Relaxed point defects in Ca2CoTaO6 (P21/c)

Each is one defect in a periodic cell, named by the atoms that it adds and removes. Nearby atoms may have rearranged, and its site needn't be the most stable one. Unless it was free, the lattice is the bulk crystal's, which may come from another functional.

One O vacancy (Ca16Co8O47Ta8, net moment 2 μB), relaxed in r2SCAN:
79
Lattice="-10.7017 0 0.0251 -5.3322 5.4124 -7.5844 -10.6644 0 -15.1688" pbc="T T T"
Ca -18.772 5.176 -20.859
Ca -24.047 5.15 -20.841
O -20.204 3.843 -19.251
O -14.878 3.86 -19.35
O -17.555 4.281 -18.753
O -22.939 4.254 -18.679
O -19.068 2.634 -17.084
O -13.75 2.646 -17.107
Ca -21.397 2.911 -17.023
Ca -16.066 2.882 -17.027
O -20.994 5.317 -17.024
O -15.573 5.321 -17.042
O -17.524 4.297 -15.491
O -12.21 4.311 -15.455
O -17.104 1.556 -15.44
O -11.776 1.611 -15.395
Ta -13.353 2.723 -15.167
Co -21.368 5.41 -15.153
Co -16.015 5.41 -15.152
Co -10.664 0.002 -15.054
Ta -18.681 2.717 -15.134
O -14.483 1.12 -14.881
O -20.267 3.872 -14.882
O -14.93 3.872 -14.881
O -19.775 1.173 -14.754
O -16.406 0.095 -13.299
Ca -15.964 2.503 -13.277
Ca -10.632 2.569 -13.299
Ca -13.405 5.2 -13.253
O -12.968 2.808 -13.236
O -18.247 2.891 -13.218
Ca -18.712 5.232 -13.238
O -9.129 1.163 -11.767
O -14.449 1.154 -11.659
O -14.873 3.824 -11.682
O -9.518 3.844 -11.669
Ta -16.031 0.004 -11.374
Co -18.697 2.719 -11.368
Co -13.351 2.703 -11.381
Ta -10.671 5.412 -11.375
Ta -10.626 0.008 -11.293
Ta -16.016 5.408 -11.343
O -11.803 1.564 -11.177
O -17.176 1.582 -11.064
O -12.241 4.245 -11.08
O -17.596 4.251 -11.023
Ca -13.351 0.187 -9.484
Ca -7.885 0.224 -9.474
O -13.738 2.593 -9.509
O -8.44 2.565 -9.528
Ca -10.75 2.952 -9.455
O -15.576 5.309 -9.484
Ca -16.065 2.955 -9.432
O -10.289 5.335 -9.445
O -11.773 1.532 -7.888
O -6.431 1.558 -7.876
O -12.236 4.294 -7.871
O -6.951 4.288 -7.853
Ta -13.354 2.683 -7.571
Ta -8.031 2.7 -7.597
O -14.489 1.088 -7.29
O -9.161 1.109 -7.277
O -9.625 3.843 -7.3
O -14.916 3.788 -7.217
O -11.078 0.083 -5.708
O -5.733 0.064 -5.722
Ca -5.307 2.434 -5.716
Ca -10.618 2.457 -5.686
O -7.629 2.794 -5.661
O -12.919 2.739 -5.644
O -9.121 1.18 -4.084
O -3.778 1.17 -4.084
Co -13.366 2.704 -3.787
Co -8.013 2.715 -3.798
O -6.488 1.585 -3.505
O -11.849 1.575 -3.449
Ca -7.973 0.236 -1.902
Ca -2.619 0.237 -1.894
Co -5.36 0 0.005
